Relaxed structures: amorphous Si81Sr19 oxide

A learned potential made each cell by melting and quenching, and DFT then relaxed it at 0 K.

A cell of the glass, with its volume free (O65Si29Sr7), relaxed in r2SCAN+rVV10:
101
Lattice="11.4166 0 0 0 11.4166 0 0 0 11.4166" pbc="T T T"
O 11.171 6.201 0.382
O 0.818 9.608 0.399
O 7.477 1.023 0.543
O 1.036 3.159 0.54
Si 6.143 4.503 0.465
O 4.776 5.377 0.525
Sr 10.338 11.21 0.453
Si 4.465 11.334 0.689
O 7.339 5.384 1.037
O 8.03 9.944 1.029
O 1.312 0.588 1.244
O 5.884 3.103 1.218
O 3.384 10.242 1.188
Si 1.723 10.426 1.372
Si 6.49 1.691 1.66
Si 0.805 2.071 1.731
O 6.061 8.461 1.669
O 5.316 0.589 1.888
Sr 3.994 7.78 1.965
O 10.695 2.011 2.136
Si 7.505 8.842 2.149
O 8.502 7.506 2.2
Si 7.897 5.985 2.439
Sr 11.026 6.315 2.692
O 10.309 10.518 2.73
O 1.855 2.443 2.925
O 9.021 5.026 3.019
O 1.561 9.958 2.972
O 7.197 1.975 3.09
O 6.607 6.161 3.441
O 7.626 9.616 3.558
Si 0.044 10.054 3.637
O 0.644 4.563 4.022
Sr 9.658 2.978 4.135
Si 1.48 3.266 4.275
O 11.314 8.515 4.289
Si 6.332 2.39 4.422
O 3.935 8.162 4.374
O 4.96 1.526 4.478
O 5.868 3.923 4.465
Si 6.348 5.422 4.866
O 2.885 3.214 5.12
O 0.319 10.891 5.054
O 0.496 2.193 5.182
O 10.007 6.567 5.249
Si 7.571 9.533 5.166
O 2.621 0.594 5.407
Si 3.696 1.846 5.437
O 6.415 8.476 5.525
O 7.432 2.174 5.57
Si 4.92 7.826 5.614
Si 10.343 8.113 5.568
Si 1.007 0.759 5.732
O 7.698 5.333 5.722
O 5.196 6.197 5.673
O 9.049 9.035 5.682
O 7.321 11.035 5.687
Sr 2.277 9.178 5.751
Si 9.18 5.598 6.311
Si 7.787 0.886 6.58
O 9.897 4.221 6.581
O 11.386 8.26 6.823
O 4.28 1.939 6.919
O 4.154 8.338 6.948
O 9.289 1.02 7.001
O 0.826 0.686 7.327
O 9.024 6.681 7.55
O 6.699 1.145 7.791
O 5.973 3.727 7.839
Si 5.485 2.173 7.956
O 7.14 9.563 8.028
Sr 10.541 2.575 8.217
Si 11.258 8.64 8.429
O 9.92 9.521 8.607
O 1.065 9.732 8.57
O 6.834 6.132 8.776
Si 1.053 11.369 8.816
Si 5.917 4.822 9.017
Si 8.37 6.615 9.034
Si 8.345 9.501 9.016
O 2.639 0.28 9.141
Sr 5.146 8.653 9.058
O 4.423 5.382 9.288
O 11.347 7.282 9.299
O 4.778 1.926 9.378
O 2.308 2.843 9.74
O 11.411 0.65 9.754
O 0.253 4.554 9.759
O 8.241 8.037 9.808
Si 3.295 1.563 9.896
O 9.332 5.632 9.88
O 8.205 10.748 10.108
Si 10.906 5.991 10.278
O 6.491 4.109 10.351
Si 1.495 3.943 10.65
Si 3.819 5.949 10.711
O 3.82 7.521 10.803
O 2.419 5.208 10.991
O 5.64 10.669 11.116
O 3.637 1.109 11.407
Si 7.256 10.903 11.402

A cell of the glass, with its volume free (O65Si29Sr7), relaxed in r2SCAN+rVV10:
101
Lattice="11.3207 0 0 0 11.3207 0 0 0 11.3207" pbc="T T T"
O 1.76 3.325 0.215
O 6.197 10.797 0.211
Si 1.852 6.36 0.294
O 9.648 7.713 0.312
Si 10.243 6.268 0.37
O 2.174 7.92 0.629
O 0.037 1.511 0.993
O 6.077 2.479 1.064
Sr 3.94 3.805 1.141
O 8.543 3.552 1.235
Si 2.925 0.419 1.433
O 2.014 10.413 1.382
O 8.89 9.857 1.533
O 8.415 1.117 1.721
Si 5.617 10.668 1.674
Si 7.476 2.447 1.818
O 1.895 5.609 1.769
O 10.564 5.765 1.946
Si 1.759 8.873 1.915
O 4.973 9.175 1.852
O 4.374 0.316 2.104
O 7.37 7.253 2.066
O 0.223 8.749 2.193
O 2.243 1.588 2.347
Si 0.657 2.017 2.405
Si 8.301 11.004 2.435
Si 0.609 5.172 2.682
O 0.517 3.571 2.803
O 6.341 4.935 2.894
O 4.74 6.882 2.887
O 6.73 10.825 2.883
Si 6.353 6.558 3.04
Sr 9.541 7.968 3.134
Si 4.335 8.435 3.139
O 2.74 8.615 3.182
O 11.175 1.222 3.533
O 7.263 2.612 3.454
O 9.067 10.942 3.93
Si 6.498 3.873 4.1
O 0.828 5.791 4.139
O 5.009 8.968 4.537
Si 10.391 0.315 4.571
O 4.976 3.539 4.6
O 6.68 7.007 4.599
O 0.122 10.514 5.1
O 7.377 4.478 5.306
Si 5.773 7.954 5.581
Si 0.759 6.317 5.694
O 9.873 1.212 5.838
O 10.811 7.242 5.874
Si 4.465 3.293 6.137
O 2.367 0.241 6.171
O 2.234 6.803 6.206
Sr 6.747 11.221 6.24
O 2.905 3.692 6.318
O 4.588 1.693 6.375
O 4.704 7.144 6.443
Si 1.047 10.652 6.432
O 6.789 8.678 6.629
O 0.566 5.016 6.722
Si 7.047 4.734 6.885
O 0.616 2.507 6.969
Si 3.729 0.456 7.058
O 5.559 4.069 7.07
O 1.459 9.281 7.094
Si 10.738 1.478 7.221
Si 1.534 3.806 7.214
O 4.725 10.577 7.156
O 7.311 6.242 7.369
Si 3.393 6.914 7.361
O 0.101 0.056 7.556
O 8.169 3.859 7.663
O 7.116 1.381 8.128
Si 7.075 7.771 8.086
O 3.699 5.564 8.181
Sr 10.213 6.804 8.236
O 9.719 1.896 8.367
Si 8.21 2.468 8.494
O 2.967 7.953 8.53
O 3.288 1.052 8.556
O 8.475 8.288 8.675
Si 1.689 8.934 8.678
O 1.893 3.957 8.79
O 5.956 7.761 9.184
O 0.363 8.372 9.335
Si 3.268 4.641 9.444
O 2.082 10.267 9.572
Si 2.345 0.52 9.762
O 0.935 1.305 9.904
O 4.322 3.608 10.029
O 8.003 2.943 10.063
Sr 5.629 1.495 10.153
O 10.524 3.208 10.618
O 2.98 5.699 10.695
O 9.2 5.33 10.824
Si 0.564 2.449 11.033
Si 9.058 3.719 11.04
O 0.384 6.113 10.967
O 3.184 0.797 11.165
Sr 7.222 8.414 11.159
Sr 10.816 9.756 11.264

A cell of the glass, with its volume free (O65Si29Sr7), relaxed in r2SCAN+rVV10:
101
Lattice="11.3533 0 0 0 11.3533 0 0 0 11.3533" pbc="T T T"
O 8.053 1.186 0.131
Sr 11.296 5.847 0.062
O 5.461 11.048 0.156
Si 7.831 5.029 0.632
O 9.14 5.876 0.711
Sr 1.354 10.567 0.862
O 3.244 0.931 1.089
O 0.817 8.034 1.111
O 5.923 8.654 1.14
O 7.997 3.523 1.249
Si 4.801 0.63 1.275
O 5.759 1.985 1.266
Si 7.379 2.065 1.35
O 6.569 5.648 1.415
O 4.068 6.015 1.381
O 10.232 0.519 1.491
O 0.605 4.021 1.644
Sr 3.066 3.365 1.859
Si 5.329 5.632 2.455
O 8.014 1.383 2.702
Si 0.798 8.184 2.677
O 5.032 0.017 2.8
Si 9.596 1.078 2.919
Si 0.165 3.578 3.112
O 4.938 4.213 3.096
O 2.135 9.109 3.134
O 10.914 9.192 3.1
O 10.511 2.316 3.279
O 0.759 6.882 3.621
Sr 6.092 8.856 3.615
O 5.521 6.636 3.681
O 1.569 3.255 3.874
O 10.722 4.692 3.98
O 9.704 11.276 4.032
O 3.412 1.827 4.058
Si 4.425 0.581 4.216
Si 10.74 10.118 4.434
Si 2.24 9.793 4.632
Si 11.204 6.039 4.672
O 0.887 10.691 4.761
O 3.578 10.661 4.753
O 5.69 0.883 5.137
O 9.836 6.766 5.07
Si 2.366 2.521 5.21
O 7.76 8.484 5.389
Sr 5.567 4.894 5.482
O 10.287 9.242 5.688
O 0.948 1.852 5.774
O 2.855 4.011 5.836
Si 9.205 8.032 5.849
O 2.282 8.678 5.791
O 7.251 2.962 6.031
O 0.781 5.752 5.981
O 4.968 8.516 6.028
Si 6.594 1.552 6.315
O 3.403 6.385 6.309
O 3.268 1.735 6.497
Si 2.215 5.303 6.549
Si 3.57 7.998 6.53
O 7.59 0.279 6.655
O 10.247 0.459 6.737
Si 0.358 1.057 7.025
O 9.154 7.623 7.414
Sr 6.683 9.051 7.534
Si 8.888 0.366 7.653
O 5.637 1.73 7.655
O 1.287 11.219 7.702
Si 4.052 1.797 7.876
O 6.363 5.176 7.948
Sr 8.501 3.772 8.121
O 3.377 8.221 8.14
O 0.18 2.181 8.219
O 2.057 5.093 8.162
O 8.822 10.221 8.349
O 8.784 1.524 8.703
O 3.648 0.477 8.756
O 3.621 3.067 8.824
Si 9.176 7.059 8.937
Si 2.183 11.261 9.047
O 9.912 5.678 9.122
O 7.54 7.114 9.262
Si 2.561 4.148 9.363
Si 6.56 5.791 9.401
Si 3.551 8.692 9.655
Si 0.43 2.145 9.808
O 9.754 8.297 9.874
O 5.095 9.155 9.862
Si 9.004 9.731 9.898
O 2.417 9.882 9.889
O 1.333 0.805 10.137
O 1.267 3.485 10.114
O 5.25 6.319 10.184
O 7.327 4.734 10.397
O 7.528 9.705 10.535
O 3.106 4.967 10.645
O 9.988 10.812 10.609
O 10.508 2.093 10.772
O 3.124 7.593 10.76
Si 3.977 6.261 11.151
Si 6.035 9.551 11.219
Si 9.616 0.861 11.35

A cell of the glass, with its volume free (O64Si29Sr6), relaxed in r2SCAN+rVV10:
99
Lattice="11.3231 0 0 0 11.3231 0 0 0 11.3231" pbc="T T T"
O 2.977 1.647 0.017
O 2.623 5.379 0.154
O 7.747 5.622 0.386
Sr 6.09 0.586 0.89
O 5.138 5.281 0.962
O 9.845 4.527 1.149
O 0.874 3.162 1.162
Si 2.314 2.428 1.308
Sr 1.509 7.962 1.439
Si 3.587 5.099 1.496
O 4.196 8.501 1.475
O 6.719 2.732 1.565
Si 8.663 5.508 1.722
O 9.852 2.025 1.813
O 3.421 3.497 1.78
Si 10.777 3.398 1.888
O 8.916 7.021 2.203
O 2.144 1.318 2.434
O 0.264 6.249 2.393
O 4.134 10.849 2.419
O 8.112 0.059 2.533
O 3.24 5.978 2.744
O 7.821 4.802 2.888
Si 4.48 9.301 2.873
Si 8.989 1.417 3.019
Si 6.875 3.444 2.997
Si 2.818 0.157 3.292
O 6.006 9.142 3.326
O 1.676 10.251 3.293
O 9.544 9.177 3.446
O 10.783 3.678 3.477
Si 9.077 7.622 3.698
O 8.018 2.439 3.802
Si 8.804 10.544 3.838
Si 0.334 6.516 3.938
O 5.792 3.729 4.127
O 3.569 8.811 4.108
O 9.771 0.505 4.172
O 1.163 7.891 4.187
O 7.692 7.617 4.545
Si 2.024 9.185 4.492
O 10.159 6.82 4.559
O 3.301 0.389 4.748
Si 6.726 8.898 4.788
Si 0.141 3.893 4.95
O 0.94 5.341 4.886
Sr 3.53 4.685 4.976
O 7.679 10.218 4.956
O 1.219 2.821 5.283
Sr 7.542 3.45 6.019
O 10.164 4.113 5.97
O 5.75 8.716 6.014
O 1.63 9.749 5.977
O 3.793 6.828 6.265
Sr 1.998 1.075 6.536
O 3.803 2.619 6.644
O 10.459 10.08 6.935
Si 4.758 7.834 6.98
O 0.501 7.705 7.199
Si 0.581 9.312 7.156
O 5.546 4.3 7.523
O 6.272 1.864 7.609
Si 10.127 4.34 7.619
Si 4.892 2.775 7.744
O 8.393 0.33 7.818
O 10.924 1.123 7.883
O 5.783 6.962 7.973
O 4.098 8.99 8.003
O 8.735 3.744 8.114
O 10.254 5.886 8.099
Si 9.92 11.173 8.064
O 0.151 3.637 8.178
O 6.015 10.708 8.392
Si 6.978 0.686 8.552
Si 5.336 5.536 8.555
Si 0.041 6.937 8.568
O 1.088 9.833 8.616
Si 4.594 10.204 8.94
Si 0.084 2.245 9.02
O 3.547 0.124 9.081
O 1.694 1.892 9.096
O 3.8 5.537 9.067
O 4.313 2.585 9.277
O 1.306 6.247 9.329
O 10.092 10.536 9.547
O 10.771 8.029 9.597
Si 3.12 1.568 9.733
O 6.242 5.122 9.842
Si 0.041 9.55 9.924
O 7.079 1.154 10.074
Si 2.718 6.164 10.066
O 10.518 2.292 10.298
Sr 8.367 3.218 10.523
O 4.822 9.77 10.53
O 3.229 7.661 10.557
O 5.888 7.451 11.053
Si 4.549 8.332 11.221
Si 6.223 5.875 11.28
O 0.724 9.642 11.321

A cell of the glass, with its volume free (O65Si29Sr7), relaxed in r2SCAN+rVV10:
101
Lattice="11.3243 0 0 0 11.3243 0 0 0 11.3243" pbc="T T T"
Si 7.811 1.898 0.259
O 5.118 4.761 0.421
O 9.257 2.526 0.614
O 2.051 1.143 0.671
O 7.9 0.357 0.793
Sr 8.703 6.777 0.851
O 6.689 2.775 1.012
O 10.21 4.902 1.119
O 1.911 6.393 1.306
O 4.174 8.347 1.26
O 1.412 9.933 1.467
O 0.258 2.767 1.599
Si 6.001 4.115 1.61
Si 10.078 3.437 1.695
Si 2.352 11.167 1.675
O 3.943 10.928 1.756
O 10.326 0.195 1.934
Si 1.611 2.053 1.999
O 7.095 5.176 2.202
Si 4.7 9.563 2.202
Si 8.763 11.322 2.153
O 2.618 3.257 2.297
O 10.553 7.691 2.266
O 6.271 9.769 2.258
O 8.682 9.793 2.743
O 5.082 3.696 2.879
Si 1.909 6.317 2.887
O 1.811 0.768 3.01
O 7.326 7.553 3.071
O 9.603 3.127 3.216
O 8.106 0.968 3.319
Si 3.593 3.893 3.435
Si 7.301 9.159 3.407
O 0.508 5.688 3.483
Si 10.518 6.659 3.495
Sr 11.223 9.829 3.468
O 3.124 5.426 3.578
Si 7.482 6.001 3.648
O 2.041 7.828 3.592
O 9.126 5.854 3.651
O 4.303 9.214 3.721
Si 8.836 2.134 4.246
Si 3.101 8.586 4.54
O 3.445 3.027 4.813
O 6.714 5.609 4.937
O 10.685 7.589 4.879
O 7.07 9.663 4.869
O 9.871 1.218 5.187
O 7.738 2.732 5.201
O 2.295 9.903 5.156
Sr 6.556 0.523 5.556
O 3.727 7.637 5.676
O 4.073 0.586 5.964
O 1.816 1.15 6.114
Si 3.215 2.042 6.061
O 1.43 6.478 6.134
Si 0.027 7.27 6.33
Si 2.636 11.05 6.259
Si 10.082 1.075 6.799
Si 2.883 6.778 6.758
Sr 6.898 4.346 6.959
O 0.42 8.673 7.015
O 10.914 11.036 7.037
O 3.557 5.369 7.16
O 10.394 6.368 7.239
O 10.897 2.364 7.297
O 3.502 2.817 7.444
O 6.362 1.979 7.61
O 8.723 0.913 7.687
O 2.597 10.397 7.732
Si 10.994 9.726 8.017
O 1.361 4.152 8.131
Si 2.976 4.197 8.136
O 2.773 7.712 8.066
O 9.513 9.073 8.173
O 4.861 9.363 8.231
Si 3.279 9.159 8.546
Si 7.336 1.191 8.559
Si 0.023 3.262 8.553
O 10.121 4.329 8.776
Si 10.327 5.942 8.822
O 6.78 11.03 8.943
O 7.209 8.42 8.985
O 6.05 4.979 9.158
Si 6.149 9.589 9.202
O 8.942 6.63 9.346
Si 8.774 8.285 9.382
O 0.33 9.998 9.436
O 3.467 4.505 9.669
O 0.214 6.366 9.771
O 0.367 2.526 9.907
O 7.709 1.893 9.978
Si 4.911 5.257 10.183
O 3.078 9.056 10.182
O 4.523 6.851 10.395
O 5.585 9.35 10.714
O 9.284 8.709 10.833
Sr 11.021 0.513 10.931
Si 4.345 8.326 10.983
Sr 1.193 4.625 11.19
Sr 0.581 8.232 11.301

A cell of the glass, with its volume free (O65Si29Sr7), relaxed in r2SCAN+rVV10:
101
Lattice="11.3138 0 0 0 11.3138 0 0 0 11.3138" pbc="T T T"
Si 5.182 10.486 0.135
O 6.866 7.705 0.312
Sr 8.7 9.478 0.359
O 4.686 0.651 0.461
O 5.238 5.615 0.681
O 0.705 5.962 0.731
Si 6.735 6.232 0.822
Si 5.003 4.015 0.901
O 2.212 1.766 1.093
O 1.386 8.491 1.072
O 9.126 1.357 1.182
O 9.863 4.575 1.231
O 6.208 3.238 1.572
O 5.072 9.693 1.596
O 3.571 3.936 1.664
Si 11.304 5.028 1.823
O 10.331 9.333 2.033
Si 2.343 3.022 2.108
O 0.969 3.794 2.064
O 7.173 6.095 2.429
Si 0.565 9.184 2.376
O 7.604 10.22 2.452
Sr 3.337 0.025 2.566
O 1.191 10.588 2.789
Si 6.158 9.764 2.854
Sr 9.663 0.183 3.236
O 10.989 5.811 3.186
Sr 7.966 3.538 3.275
O 10.191 2.793 3.492
O 2.654 2.308 3.555
Si 6.288 6.719 3.648
O 6.013 8.29 3.555
O 4.908 5.863 3.674
O 2.247 5.964 3.735
O 0.802 8.149 3.667
O 5.444 10.857 3.92
Si 0.777 6.607 4.071
O 7.188 1.593 4.372
Si 3.587 5.659 4.574
Si 6.356 0.428 5.025
Si 10.716 2.875 4.992
O 7.09 6.379 5.022
Si 2.475 2.92 5.091
O 0.965 3.421 5.232
O 3.527 4.158 5.17
O 10.961 1.241 5.292
O 0.403 6.264 5.602
O 7.349 10.576 5.592
O 3.674 6.675 5.821
O 9.938 10.292 5.934
O 9.704 3.595 5.982
O 2.935 1.821 6.189
O 5.352 0.882 6.255
O 8.3 8.281 6.434
O 3.243 9.179 6.429
Si 10.945 0.166 6.461
Si 7.118 7.158 6.462
Si 8.461 9.877 6.499
O 5.755 8.142 6.601
Si 4.168 7.875 6.749
O 1.147 10.941 6.666
O 0.694 8.447 6.862
Si 0.44 6.877 7.077
Si 1.806 9.551 7.136
Si 4.143 1.369 7.199
O 7.182 6.182 7.698
O 10.297 0.802 7.799
Sr 8.493 4.075 7.839
O 10.368 6.678 7.866
O 1.629 6.254 7.984
O 8.305 10.434 8.029
O 3.724 0.188 8.248
O 4.466 2.64 8.183
O 3.991 7.42 8.316
O 7.797 1.773 8.45
Si 8.844 0.593 8.551
O 2.09 9.543 8.728
Si 2.883 6.406 8.988
O 3.573 4.96 9.07
Sr 6.461 8.289 9.333
Si 3.804 3.422 9.448
Si 10.016 7.045 9.43
Si 3.049 10.62 9.452
O 8.799 8.004 9.641
O 2.39 2.759 9.916
O 9.834 5.477 9.957
O 9.299 0.445 10.135
O 11.301 7.676 10.222
O 4.139 9.801 10.334
O 2.053 0.179 10.369
O 2.493 6.98 10.44
O 9.122 3.078 10.521
O 4.859 3.371 10.679
O 6.616 10.447 10.73
Si 1.689 1.652 10.872
O 0.097 1.88 10.912
Sr 6.779 1.669 11.014
Si 9.826 1.666 11.12
Si 9.142 4.601 11.109
O 7.65 5.14 11.305
Si 1.154 7.327 11.3
